Relaxed structures from a DFT study of interstitial H near the interface of amorphous HfO2 on amorphous InGaZn4O7

They can include metastable forms and reference structures, such as a clean host or a free molecule. Learned potentials proposed many of the starting structures, and made any amorphous part.

A periodic cell (Ga11HHf40In11O157Zn44, charge -1), relaxed in r2SCAN:
264
Lattice="11 0 0 0 11 0 0 0 26.5684" pbc="T T T"
O 4.413 8.6 0.099
H 3.213 1.8 0.354
O 2.945 6.466 0.618
O 10.948 7.09 0.565
In 1.676 2.464 0.883
O 6.782 8.988 0.915
O 9.747 9.517 0.905
Zn 0.164 10.851 1.014
Zn 7.342 7.133 1.122
O 6.187 5.571 1.341
Zn 2.839 8.406 1.331
Zn 5.891 1.818 1.43
O 1.365 4.433 1.407
O 5.143 0.009 1.503
O 1.868 10.016 1.459
In 8.002 10.539 1.56
Zn 4.402 6.015 1.916
O 10.897 1.623 1.982
Zn 3.318 0.102 2.201
Zn 10.185 7.939 2.183
O 7.807 1.472 2.288
Zn 5.53 9.205 2.475
O 5.345 3.258 2.589
Ga 9.326 2.381 2.713
O 8.883 4.139 2.676
Zn 6.899 4.349 2.709
O 2.597 1.817 2.775
O 8.432 7.272 2.791
O 4.241 7.839 2.785
Zn 1.466 5.176 3.167
O 3.452 5.471 3.611
O 7.061 9.984 3.57
O 0.115 6.503 3.652
Zn 0.931 1.906 3.788
In 3.722 3.254 3.827
O 10.271 9.163 3.926
O 4.027 10.508 4.029
In 9.031 5.715 4.12
Zn 5.797 0.239 4.399
Zn 8.202 8.68 4.418
O 9.962 1.879 4.483
O 1.669 3.631 4.468
Ga 3.697 7.145 4.478
O 7.074 4.881 4.63
O 2.206 8.343 4.608
Zn 10.152 10.933 4.711
Ga 0.415 7.94 4.782
O 1.256 0.27 5.145
O 5.036 2.06 5.065
Ga 2.742 10.038 5.192
Zn 6.375 3.361 5.498
O 8.249 7.209 5.672
O 5.051 7.406 5.681
O 9.996 4.956 5.874
Zn 0.987 4.713 5.955
Zn 9.551 3.053 6.094
Zn 6.509 6.148 6.095
O 8.914 10.43 6.118
O 2.275 6.059 6.429
O 6.023 10.845 6.396
O 0.055 7.938 6.579
Ga 1.173 1.331 6.682
O 7.767 2.424 6.746
Zn 4.673 1.278 6.79
Zn 5.357 8.988 6.762
O 0.422 2.968 6.939
O 5.34 4.513 6.89
O 3.333 9.538 6.903
Ga 7.693 0.508 6.958
In 9.443 6.578 7.329
O 2.85 1.155 7.437
Zn 10.181 9.566 7.374
Zn 3.688 5.28 7.491
Zn 1.934 7.596 7.626
O 0.125 0.266 7.761
O 7.615 5.53 7.981
In 6.58 3.656 8.431
O 6.346 8.342 8.359
O 5.247 2.011 8.514
Ga 2.672 10.448 8.485
Zn 0.647 3.881 8.723
O 10.677 5.563 8.727
O 7.713 0.266 8.769
O 9.4 8.391 8.766
O 2.606 4.126 8.921
O 3.526 6.887 8.888
O 1.485 9.058 8.861
Zn 3.326 2.345 9.223
Ga 0.251 0.92 9.485
Zn 4.639 8.361 9.48
In 6.73 6.461 9.62
O 4.21 10.254 9.612
Zn 5.755 0.553 9.657
O 10.682 2.594 9.829
In 7.707 9.34 9.821
O 2.054 0.757 9.862
O 5.366 4.874 10.046
In 10.953 8.94 10.329
O 7.383 3.104 10.411
O 10.111 10.879 10.425
Zn 8.291 1.343 10.45
In 3.312 5.494 10.468
Ga 10.282 5.907 10.464
O 8.433 6.112 10.88
O 6.066 7.997 10.878
O 4.1 2.082 11.048
O 0.544 7.096 11.068
O 6.918 10.982 11.119
Zn 5.596 3.339 11.384
O 8.951 8.858 11.513
Zn 8.418 4.258 11.642
In 3.337 10.969 11.55
O 10.417 4.543 11.72
Zn 10.761 2.62 11.793
O 1.591 9.769 11.921
O 2.289 4.584 12.078
O 3.73 6.879 12.111
Zn 2.076 7.931 12.169
O 9.084 1.587 12.327
Zn 9.41 10.613 12.286
Zn 2.751 2.655 12.385
Zn 8.319 7.373 12.555
Ga 5.178 7.942 12.611
O 4.735 9.737 12.591
O 1.03 1.788 12.949
Zn 6.396 10.778 12.975
Zn 0.558 5.439 13.07
O 5.146 4.007 13.174
O 6.575 7.016 13.424
O 3.717 0.922 13.471
O 8.173 4.085 13.557
Zn 3.474 5.102 13.629
Zn 1.053 10.837 13.693
O 6.539 1.615 13.803
O 1.404 7.093 13.771
Ga 8.276 2.258 13.911
O 9.572 6.631 13.87
O 10.226 9.942 13.9
Zn 6.48 5.08 13.984
O 7.209 9.583 14.293
O 2.948 3.192 14.364
Zn 10.755 8.087 14.362
O 10.927 4.227 14.604
Zn 4.092 10.253 14.612
Hf 4.8 2.237 14.694
O 4.551 8.194 14.703
O 2.198 9.697 14.863
Hf 1.135 2.659 14.965
O 9.343 1.504 15.208
Hf 9.273 5.212 15.322
Hf 2.607 7.692 15.406
Hf 8.785 10.296 15.419
O 3.115 5.737 15.454
Hf 6.551 7.839 15.541
O 0.999 0.827 15.6
O 7.272 5.874 15.609
O 4.767 0.677 16.024
O 5.087 3.753 16.058
O 8.499 8.316 16.129
O 8.174 3.71 16.207
O 0.681 7.884 16.158
O 7.54 0.448 16.545
O 10.299 9.935 16.656
O 1.843 3.295 16.766
Hf 1.353 10.233 16.868
O 5.401 6.574 17.007
O 5.908 9.103 17.015
O 9.811 5.979 17.078
Hf 3.376 4.639 17.167
O 2.954 8.762 17.151
Hf 8.718 2.051 17.27
Hf 6.611 4.716 17.387
Hf 10.171 7.962 17.516
Hf 5.849 0.083 17.675
O 1.995 0.658 18.064
O 10.242 3.476 18.059
Hf 4.504 7.922 18.184
O 10.182 0.98 18.255
Hf 0.925 2.261 18.448
O 7.279 2.93 18.385
O 2.995 6.252 18.366
O 4.899 4.298 18.508
O 0.478 9.277 18.645
O 7.705 5.845 18.726
O 8.799 8.683 18.928
O 7.528 0.376 19.002
O 4.741 9.88 18.97
O 2.324 3.806 19.139
O 5.083 1.494 19.177
Hf 9.593 5.108 19.166
O 0.203 6.701 19.214
Hf 9.351 10.633 19.594
O 5.622 7.418 19.846
Hf 4.178 3.236 20.09
Hf 1.823 5.625 20.128
Hf 7.665 7.688 20.277
O 0.651 1.92 20.412
Hf 7.248 2.047 20.39
O 8.706 3.664 20.445
Hf 1.115 8.824 20.449
Hf 4.379 0.002 20.554
O 2.424 10.332 20.626
O 10.98 4.649 20.721
O 2.703 7.508 20.736
O 9.033 1.175 20.861
O 8.982 6.41 20.918
O 10.863 10.336 21.043
O 5.897 3.49 21.066
O 3.357 1.688 21.182
O 3.437 4.809 21.284
O 8.334 9.55 21.281
O 6.179 0.54 21.415
Hf 10.158 2.773 21.539
Hf 4.685 7.41 21.708
Hf 1.594 0.775 21.879
O 4.755 9.466 21.863
O 10.98 7.922 22.047
O 6.736 7.978 22.151
O 1.37 5.822 22.382
Hf 10.154 5.913 22.494
O 1.399 2.989 22.641
O 7.685 2.507 22.669
O 5.687 5.918 22.662
Hf 6.636 10.037 22.678
Hf 9.918 9.91 22.886
O 10.781 1.059 22.964
Hf 6.432 4.082 22.977
O 1.517 9.691 23.012
O 10.199 3.95 23.215
Hf 2.692 4.351 23.23
O 8.248 5.546 23.411
O 3.615 7.528 23.412
Hf 1.563 7.626 23.462
O 4.562 3.417 23.599
O 8.277 10.914 23.56
O 2.428 0.946 23.764
O 8.861 8.285 23.786
Hf 7.12 7.105 24.103
O 5.694 0.638 24.258
Hf 0.392 2.435 24.494
O 10.924 6.722 24.487
O 6.117 8.934 24.481
Hf 7.668 1.539 24.625
O 2.408 5.787 24.746
O 10.721 9.753 24.812
O 7.191 3.655 24.945
Zn 9.09 4.191 24.921
Hf 4.016 1.874 24.97
Hf 1.817 10.408 24.972
O 9.467 2.099 25.138
O 2.328 3.217 25.054
O 5.612 6.145 25.266
O 2.056 8.395 25.321
Hf 3.91 7.165 25.437
O 10.914 4.143 25.72
Hf 9.864 8.115 25.654
O 3.671 10.912 25.684
O 8.192 7.03 25.925
O 0.846 0.962 25.987
Hf 5.573 10.182 26.031
O 7.279 0.389 26.307
O 5.244 2.657 26.337
Zn 5.97 4.46 26.277
Hf 1.077 5.639 26.348

A periodic cell (Ga11HHf40In11O157Zn44, net moment 1 μB), relaxed in r2SCAN:
264
Lattice="11 0 0 0 11 0 0 0 26.5684" pbc="T T T"
O 4.378 8.63 0.097
H 4.287 2.918 0.509
O 10.932 7.094 0.554
O 2.949 6.474 0.667
In 1.334 2.526 0.85
O 6.755 8.979 0.888
O 9.702 9.46 0.865
Zn 7.341 7.126 1.13
Zn 0.106 10.776 1.061
O 6.172 5.564 1.329
O 1.879 9.987 1.251
Zn 6.056 1.7 1.475
O 1.28 4.491 1.487
Zn 2.865 8.378 1.459
O 5.133 10.981 1.486
In 8.004 10.458 1.624
O 10.818 1.541 2.043
Zn 4.422 6.03 1.987
Zn 3.289 0.082 2.103
Zn 10.162 7.893 2.196
O 7.819 1.376 2.404
O 2.599 1.879 2.423
O 5.356 3.205 2.453
Zn 5.508 9.148 2.504
O 8.863 4.107 2.671
Zn 6.878 4.34 2.709
Ga 9.289 2.356 2.837
O 8.41 7.255 2.78
O 4.207 7.81 2.861
Zn 1.466 5.177 3.24
O 3.464 5.404 3.602
O 0.099 6.513 3.636
O 7.014 9.926 3.574
Zn 0.994 1.838 3.727
In 3.741 3.2 3.725
O 10.256 9.183 3.89
O 3.959 10.597 3.957
In 9.017 5.707 4.123
Zn 5.769 0.23 4.378
O 1.721 3.525 4.434
O 9.977 1.885 4.547
O 2.178 8.36 4.534
Zn 8.204 8.72 4.51
O 7.053 4.88 4.603
Ga 3.589 7.022 4.633
Zn 10.153 10.94 4.737
Ga 0.394 7.96 4.76
O 5.046 2.07 4.998
O 1.268 0.297 5.08
Ga 2.739 10.03 5.151
Zn 6.386 3.361 5.512
O 8.267 7.189 5.668
O 5.056 7.393 5.68
Zn 1.052 4.694 5.913
O 10.05 4.967 5.853
Zn 9.572 3.077 6.139
Zn 6.515 6.144 6.102
O 8.874 10.354 6.081
O 2.404 6.11 6.224
O 5.997 10.851 6.367
Ga 1.183 1.362 6.632
O 0.097 7.937 6.567
O 7.777 2.414 6.731
Zn 5.364 8.984 6.731
Zn 4.677 1.329 6.753
Ga 7.688 0.494 6.92
O 0.476 3.015 6.93
O 5.349 4.506 6.88
O 3.292 9.483 6.864
In 9.467 6.575 7.327
O 2.855 1.126 7.378
Zn 10.21 9.569 7.367
Zn 3.704 5.297 7.479
Zn 1.994 7.68 7.538
O 0.063 0.332 7.683
O 7.635 5.524 7.963
O 6.35 8.343 8.332
In 6.59 3.652 8.425
O 5.225 2.021 8.5
Ga 2.674 10.469 8.451
O 7.702 0.27 8.736
Zn 0.647 3.895 8.724
O 10.695 5.58 8.737
O 9.41 8.396 8.748
O 3.475 6.907 8.832
O 1.447 9.117 8.815
O 2.61 4.156 8.878
Zn 3.318 2.366 9.205
Ga 0.234 0.938 9.427
Zn 4.636 8.36 9.421
Zn 5.757 0.535 9.599
In 6.737 6.459 9.596
O 4.198 10.255 9.585
O 2.04 0.788 9.814
O 10.673 2.609 9.819
In 7.713 9.345 9.786
O 5.34 4.901 10.038
In 10.95 8.95 10.304
Zn 8.273 1.362 10.415
O 7.368 3.124 10.423
In 3.284 5.518 10.442
O 10.105 10.89 10.382
Ga 10.284 5.923 10.47
O 6.046 8.005 10.843
O 8.43 6.129 10.884
O 4.06 2.108 11.048
O 0.546 7.119 11.078
O 6.91 10.991 11.09
Zn 5.568 3.359 11.36
O 8.938 8.872 11.501
In 3.33 10.996 11.515
Zn 8.414 4.276 11.64
O 10.413 4.562 11.737
Zn 10.769 2.634 11.772
O 1.588 9.81 11.931
O 2.278 4.603 12.085
O 3.707 6.885 12.115
Zn 2.067 7.965 12.167
Zn 9.405 10.634 12.236
O 9.083 1.607 12.296
Zn 2.735 2.679 12.401
Zn 8.291 7.389 12.538
Ga 5.169 7.954 12.539
O 4.701 9.74 12.592
Zn 6.374 10.78 12.93
O 1.01 1.839 12.994
Zn 0.58 5.451 13.064
O 5.142 4.009 13.175
O 6.529 7.037 13.419
O 3.707 0.947 13.468
O 8.181 4.115 13.578
Zn 3.495 5.143 13.597
Zn 1.04 10.881 13.683
O 6.537 1.61 13.79
O 1.376 7.136 13.776
Ga 8.263 2.279 13.852
O 9.525 6.682 13.894
O 10.199 9.992 13.88
Zn 6.476 5.094 13.973
Zn 10.732 8.139 14.307
O 7.137 9.592 14.293
O 2.954 3.222 14.412
Zn 4.068 10.268 14.596
Hf 4.802 2.236 14.675
O 10.937 4.29 14.653
O 4.497 8.227 14.757
O 2.165 9.75 14.898
Hf 1.138 2.711 14.995
O 9.291 1.535 15.188
Hf 9.272 5.267 15.336
O 3.104 5.771 15.429
Hf 2.559 7.727 15.413
Hf 8.722 10.339 15.362
Hf 6.486 7.849 15.519
O 0.957 0.886 15.635
O 7.247 5.901 15.617
O 4.756 0.694 16.031
O 5.115 3.772 16.043
O 8.446 8.357 16.116
O 0.619 7.96 16.151
O 8.193 3.776 16.255
O 7.522 0.461 16.559
O 10.219 10.017 16.626
O 1.844 3.322 16.836
Hf 1.283 10.278 16.864
O 5.353 6.541 17.028
O 5.859 9.086 17.025
Hf 3.399 4.64 17.097
O 9.797 6.027 17.135
Hf 8.727 2.067 17.216
O 2.867 8.757 17.205
Hf 6.588 4.709 17.374
Hf 10.061 8.04 17.441
Hf 5.828 0.053 17.667
O 1.931 0.676 18.108
O 10.25 3.509 18.068
Hf 4.442 7.91 18.188
O 10.131 1.029 18.317
O 7.229 2.837 18.332
O 2.954 6.195 18.327
Hf 0.905 2.291 18.521
O 4.875 4.241 18.511
O 0.293 9.38 18.644
O 7.672 5.817 18.771
O 8.734 8.637 18.929
O 7.468 0.245 19.025
O 4.707 9.86 18.978
O 5.074 1.467 19.231
Hf 9.565 5.089 19.189
O 2.298 3.752 19.279
O 0.284 6.821 19.349
Hf 9.343 10.583 19.567
O 5.604 7.38 19.825
Hf 4.176 3.2 20.093
Hf 1.839 5.64 20.092
Hf 7.189 1.956 20.302
Hf 7.64 7.609 20.258
O 8.629 3.607 20.379
Hf 1.039 8.72 20.354
O 0.612 1.964 20.532
O 2.738 7.548 20.622
O 2.38 10.258 20.585
Hf 4.341 10.932 20.577
O 10.932 4.638 20.741
O 8.957 1.089 20.859
O 8.97 6.362 20.958
O 5.888 3.374 21.13
O 10.864 10.307 21.059
O 3.319 1.624 21.226
O 3.597 5.015 21.185
O 8.333 9.485 21.302
O 6.15 0.491 21.452
Hf 9.987 2.711 21.573
Hf 4.673 7.327 21.658
Hf 1.548 0.661 21.828
O 4.717 9.395 21.895
O 6.706 7.914 22.132
O 10.945 7.957 22.063
O 1.399 5.911 22.316
Hf 10.222 5.863 22.478
O 7.878 2.516 22.705
O 5.725 5.84 22.666
Hf 6.644 9.962 22.653
Hf 9.892 9.825 22.862
O 10.824 1.136 22.952
O 1.807 3.253 23.031
Hf 6.543 4.03 22.981
Hf 2.999 4.712 23.148
O 1.592 9.706 23.06
O 10.328 3.91 23.206
O 3.552 7.243 23.367
O 8.265 5.428 23.481
Hf 1.526 7.692 23.457
O 4.632 3.465 23.643
O 8.273 10.837 23.59
O 2.309 0.948 23.801
O 8.84 8.211 23.764
Hf 7.1 7.058 24.09
O 5.707 0.68 24.298
Hf 0.546 2.444 24.487
O 10.956 6.683 24.478
O 6.105 8.918 24.477
Hf 7.766 1.478 24.651
Hf 3.954 1.817 24.696
O 10.739 9.649 24.769
Zn 9.145 4.112 24.898
O 2.474 5.626 24.888
O 7.131 3.522 25.013
O 9.537 2.107 25.117
Hf 1.804 10.38 25.098
O 5.591 6.137 25.256
O 2.102 8.351 25.298
Hf 3.885 7.147 25.489
O 3.656 0.018 25.729
O 2.42 2.829 25.65
Hf 9.833 8.057 25.652
O 0.013 4.066 25.765
O 8.162 6.977 25.914
O 0.751 0.872 26.039
Hf 5.556 10.196 26.052
Zn 6.019 4.489 26.272
O 7.244 0.476 26.397
O 4.976 2.699 26.435
Hf 1.095 5.641 26.418

A periodic cell (Ga11HHf40In11O157Zn44, charge -1), relaxed in r2SCAN:
264
Lattice="11 0 0 0 11 0 0 0 26.5684" pbc="T T T"
O 4.383 8.635 0.078
H 4.3 2.926 0.515
O 10.931 7.094 0.547
O 2.955 6.473 0.66
In 1.343 2.532 0.858
O 6.752 8.986 0.894
O 9.708 9.46 0.857
Zn 7.341 7.135 1.134
Zn 0.101 10.787 1.071
O 1.891 9.997 1.178
O 6.173 5.573 1.321
Zn 6.045 1.709 1.512
O 1.28 4.499 1.483
Zn 2.879 8.389 1.456
O 5.137 10.992 1.472
In 8.012 10.458 1.63
O 10.818 1.548 2.037
Zn 4.425 6.028 1.993
Zn 3.291 0.086 2.095
Zn 10.164 7.894 2.199
O 7.82 1.388 2.384
O 2.601 1.877 2.426
O 5.339 3.229 2.444
Zn 5.512 9.156 2.525
O 8.861 4.118 2.658
Zn 6.875 4.349 2.709
Ga 9.287 2.368 2.835
O 8.408 7.263 2.774
O 4.206 7.816 2.846
Zn 1.46 5.186 3.241
O 3.459 5.411 3.598
O 0.096 6.528 3.625
O 7.018 9.939 3.575
Zn 0.989 1.843 3.732
In 3.737 3.209 3.741
O 10.261 9.194 3.879
O 3.967 10.588 3.941
In 9.015 5.715 4.122
Zn 5.772 0.24 4.388
O 1.71 3.536 4.424
O 9.974 1.893 4.541
O 2.18 8.368 4.516
Zn 8.21 8.74 4.529
O 7.052 4.888 4.597
Ga 3.582 7.02 4.64
Zn 10.157 10.948 4.736
Ga 0.396 7.97 4.756
O 5.052 2.073 4.997
O 1.273 0.301 5.077
Ga 2.745 10.033 5.147
Zn 6.395 3.367 5.519
O 8.271 7.195 5.666
O 5.066 7.403 5.657
O 10.056 4.976 5.849
Zn 1.056 4.702 5.913
Zn 9.578 3.084 6.141
Zn 6.517 6.15 6.103
O 8.877 10.347 6.075
O 2.416 6.118 6.215
O 5.999 10.855 6.371
Ga 1.19 1.366 6.633
O 0.107 7.943 6.564
O 7.785 2.415 6.731
Zn 5.368 8.985 6.724
Zn 4.685 1.342 6.759
Ga 7.695 0.496 6.915
O 0.482 3.021 6.929
O 5.358 4.513 6.884
O 3.294 9.48 6.86
In 9.476 6.579 7.326
O 2.861 1.124 7.379
Zn 10.219 9.574 7.365
Zn 3.705 5.293 7.48
Zn 2.001 7.685 7.537
O 0.065 0.339 7.684
O 7.652 5.524 7.958
O 6.358 8.341 8.323
In 6.611 3.646 8.423
O 5.228 2.026 8.512
Ga 2.684 10.472 8.451
O 7.711 0.271 8.735
Zn 0.652 3.9 8.722
O 10.709 5.591 8.743
O 3.475 6.909 8.83
O 9.422 8.403 8.75
O 1.455 9.121 8.822
O 2.615 4.157 8.882
Zn 3.325 2.369 9.211
Ga 0.242 0.945 9.428
Zn 4.643 8.361 9.401
Zn 5.771 0.528 9.59
In 6.742 6.454 9.588
O 4.207 10.256 9.59
O 2.049 0.793 9.819
O 10.68 2.616 9.825
In 7.72 9.344 9.781
O 5.343 4.907 10.054
In 10.954 8.953 10.302
Zn 8.284 1.369 10.412
O 7.376 3.127 10.438
In 3.287 5.521 10.443
O 10.117 10.899 10.391
Ga 10.292 5.927 10.475
O 6.053 8.011 10.834
O 8.436 6.136 10.891
O 4.057 2.116 11.066
O 0.548 7.126 11.097
O 6.922 10.997 11.095
Zn 5.571 3.363 11.361
In 3.345 0.004 11.517
O 8.943 8.88 11.508
Zn 8.42 4.282 11.644
O 10.418 4.569 11.75
Zn 10.775 2.639 11.775
O 1.603 9.822 11.95
O 2.278 4.615 12.101
O 3.716 6.885 12.14
Zn 2.077 7.972 12.166
Zn 9.405 10.641 12.236
O 9.092 1.615 12.306
Zn 2.734 2.692 12.407
Zn 8.296 7.391 12.534
Ga 5.183 7.96 12.514
O 4.709 9.742 12.607
Zn 6.384 10.787 12.93
O 1.013 1.851 13.013
Zn 0.596 5.462 13.062
O 5.152 4.012 13.189
O 6.529 7.054 13.427
O 3.716 0.951 13.486
O 8.193 4.128 13.594
Zn 3.511 5.16 13.597
Zn 1.05 10.889 13.682
O 6.547 1.614 13.805
O 1.379 7.155 13.785
Ga 8.27 2.289 13.854
O 9.523 6.699 13.906
O 10.203 10.008 13.889
Zn 6.485 5.108 13.972
Zn 10.736 8.154 14.302
O 7.135 9.605 14.31
O 2.963 3.233 14.424
Zn 4.075 10.276 14.605
Hf 4.81 2.244 14.679
O 10.948 4.308 14.668
O 4.496 8.248 14.8
O 2.166 9.772 14.919
Hf 1.146 2.725 15.003
O 9.292 1.55 15.199
Hf 9.277 5.278 15.338
O 3.109 5.787 15.434
Hf 2.561 7.742 15.42
Hf 8.726 10.354 15.366
Hf 6.488 7.863 15.522
O 7.25 5.914 15.623
O 0.954 0.908 15.661
O 4.766 0.709 16.048
O 5.124 3.781 16.055
O 8.45 8.37 16.122
O 0.62 7.976 16.158
O 8.2 3.792 16.271
O 7.53 0.471 16.572
O 10.217 10.033 16.636
O 1.856 3.335 16.848
Hf 1.282 10.291 16.872
O 5.356 6.543 17.039
O 5.872 9.092 17.043
Hf 3.411 4.652 17.096
O 9.8 6.038 17.142
Hf 8.735 2.079 17.222
O 2.862 8.764 17.224
Hf 6.593 4.72 17.379
Hf 10.06 8.052 17.441
Hf 5.835 0.061 17.676
O 1.941 0.68 18.123
O 10.261 3.519 18.071
Hf 4.445 7.92 18.192
O 10.137 1.041 18.326
O 7.233 2.842 18.34
O 2.959 6.199 18.334
Hf 0.914 2.297 18.526
O 4.881 4.25 18.52
O 0.288 9.392 18.653
O 7.678 5.828 18.781
O 8.734 8.644 18.931
O 7.473 0.251 19.037
O 4.708 9.869 18.985
O 5.078 1.474 19.239
Hf 9.574 5.098 19.192
O 2.303 3.754 19.295
O 0.294 6.831 19.355
Hf 9.35 10.589 19.572
O 5.607 7.387 19.826
Hf 4.183 3.206 20.098
Hf 1.846 5.645 20.096
Hf 7.198 1.964 20.311
Hf 7.645 7.61 20.257
O 8.639 3.615 20.379
Hf 1.046 8.726 20.357
O 0.623 1.968 20.537
O 2.745 7.555 20.627
O 2.386 10.265 20.596
Hf 4.347 10.939 20.586
O 10.942 4.644 20.739
O 8.968 1.097 20.862
O 8.98 6.369 20.961
O 5.894 3.382 21.134
O 10.873 10.315 21.065
O 3.329 1.629 21.24
O 3.605 5.024 21.189
O 8.342 9.491 21.302
O 6.158 0.498 21.456
Hf 9.999 2.719 21.574
Hf 4.679 7.33 21.66
Hf 1.557 0.668 21.842
O 4.727 9.4 21.898
O 6.714 7.918 22.129
O 10.956 7.966 22.061
O 1.405 5.916 22.316
Hf 10.228 5.872 22.485
O 7.882 2.525 22.699
O 5.736 5.846 22.66
Hf 6.658 9.965 22.651
Hf 9.904 9.832 22.868
O 10.828 1.143 22.953
O 1.809 3.25 23.025
Hf 6.548 4.036 22.987
Hf 2.997 4.71 23.147
O 1.602 9.712 23.073
O 10.333 3.92 23.203
O 3.561 7.251 23.37
O 8.272 5.434 23.485
Hf 1.536 7.699 23.459
O 4.635 3.473 23.643
O 8.284 10.847 23.583
O 2.307 0.951 23.817
O 8.849 8.217 23.76
Hf 7.107 7.066 24.09
O 5.717 0.695 24.298
Hf 0.551 2.444 24.494
O 10.958 6.69 24.47
O 6.125 8.929 24.472
Hf 7.77 1.478 24.656
Hf 3.959 1.823 24.701
O 10.744 9.657 24.773
Zn 9.152 4.117 24.899
O 2.474 5.626 24.88
O 7.138 3.524 25.013
O 9.542 2.115 25.114
Hf 1.814 10.38 25.13
O 5.598 6.137 25.246
O 2.099 8.343 25.303
Hf 3.89 7.142 25.49
O 3.671 0.025 25.725
O 2.424 2.838 25.651
Hf 9.837 8.065 25.655
O 0.017 4.075 25.758
O 8.162 6.991 25.913
O 0.751 0.882 26.04
Hf 5.571 10.201 26.054
Zn 6.027 4.49 26.276
O 7.273 0.455 26.38
O 4.98 2.703 26.432
Hf 1.1 5.647 26.417
